Relaxed crystal structures

La4Se2Br3 (P-3m1), relaxed in r2SCAN+rVV10:
{"group": "P-3m1", "cell": {"a": 4.303, "c": 16.985}, "sites": [["La", "2c", 0, 0, 0.3043], ["La", "2d", "1/3", "2/3", 0.1131], ["Se", "2d", "1/3", "2/3", 0.7907], ["Br", "1a", 0, 0, 0], ["Br", "2d", "1/3", "2/3", 0.4123]]}

La4S2I3 (P-3m1), relaxed in r2SCAN+rVV10:
{"group": "P-3m1", "cell": {"a": 4.257, "c": 18.351}, "sites": [["La", "2c", 0, 0, 0.2903], ["La", "2d", "1/3", "2/3", 0.1258], ["S", "2d", "1/3", "2/3", 0.7922], ["I", "1a", 0, 0, 0], ["I", "2d", "1/3", "2/3", 0.4073]]}

La4S2Cl3 (P-3m1), relaxed in r2SCAN+rVV10:
{"group": "P-3m1", "cell": {"a": 4.154, "c": 16.037}, "sites": [["La", "2c", 0, 0, 0.308], ["La", "2d", "1/3", "2/3", 0.1127], ["S", "2d", "1/3", "2/3", 0.7888], ["Cl", "1a", 0, 0, 0], ["Cl", "2d", "1/3", "2/3", 0.4137]]}

La4Te2I3 (P-3m1), relaxed in r2SCAN+rVV10:
{"group": "P-3m1", "cell": {"a": 4.555, "c": 18.35}, "sites": [["La", "2c", 0, 0, 0.3007], ["La", "2d", "1/3", "2/3", 0.1121], ["Te", "2d", "1/3", "2/3", 0.7935], ["I", "1a", 0, 0, 0], ["I", "2d", "1/3", "2/3", 0.4101]]}

La4Te2Cl3 (P-3m1), relaxed in r2SCAN+rVV10:
{"group": "P-3m1", "cell": {"a": 4.417, "c": 16.134}, "sites": [["La", "2c", 0, 0, 0.3273], ["La", "2d", "1/3", "2/3", 0.0981], ["Te", "2d", "1/3", "2/3", 0.7865], ["Cl", "1a", 0, 0, 0], ["Cl", "2d", "1/3", "2/3", 0.4217]]}

La4S2Br3 (P-3m1), relaxed in r2SCAN+rVV10:
{"group": "P-3m1", "cell": {"a": 4.183, "c": 17.088}, "sites": [["La", "2c", 0, 0, 0.3004], ["La", "2d", "1/3", "2/3", 0.1195], ["S", "2d", "1/3", "2/3", 0.7899], ["Br", "1a", 0, 0, 0], ["Br", "2d", "1/3", "2/3", 0.4111]]}

La4Te2Br3 (P-3m1), relaxed in r2SCAN+rVV10:
{"group": "P-3m1", "cell": {"a": 4.484, "c": 17.01}, "sites": [["La", "2c", 0, 0, 0.3134], ["La", "2d", "1/3", "2/3", 0.1036], ["Te", "2d", "1/3", "2/3", 0.7911], ["Br", "1a", 0, 0, 0], ["Br", "2d", "1/3", "2/3", 0.4154]]}

La4Se2I3 (P-3m1), relaxed in r2SCAN+rVV10:
{"group": "P-3m1", "cell": {"a": 4.372, "c": 18.309}, "sites": [["La", "2c", 0, 0, 0.2936], ["La", "2d", "1/3", "2/3", 0.1207], ["Se", "2d", "1/3", "2/3", 0.7927], ["I", "1a", 0, 0, 0], ["I", "2d", "1/3", "2/3", 0.408]]}

La4Se2Cl3 (P-3m1), relaxed in r2SCAN+rVV10:
{"group": "P-3m1", "cell": {"a": 4.261, "c": 16.016}, "sites": [["La", "2c", 0, 0, 0.3138], ["La", "2d", "1/3", "2/3", 0.1074], ["Se", "2d", "1/3", "2/3", 0.7883], ["Cl", "1a", 0, 0, 0], ["Cl", "2d", "1/3", "2/3", 0.4159]]}

La8Te2S2I5 (P-3m1), relaxed in r2SCAN+rVV10:
{"group": "P-3m1", "cell": {"a": 4.308, "c": 34.779}, "sites": [["I", "1a", 0, 0, 0], ["La", "2d", "1/3", "2/3", 0.0629], ["Te", "2d", "1/3", "2/3", 0.8815], ["La", "2c", 0, 0, 0.1739], ["I", "2d", "1/3", "2/3", 0.2391], ["La", "2d", "1/3", "2/3", 0.6963], ["S", "2c", 0, 0, 0.3466], ["La", "2d", "1/3", "2/3", 0.3897], ["I", "2d", "1/3", "2/3", 0.5493]]}
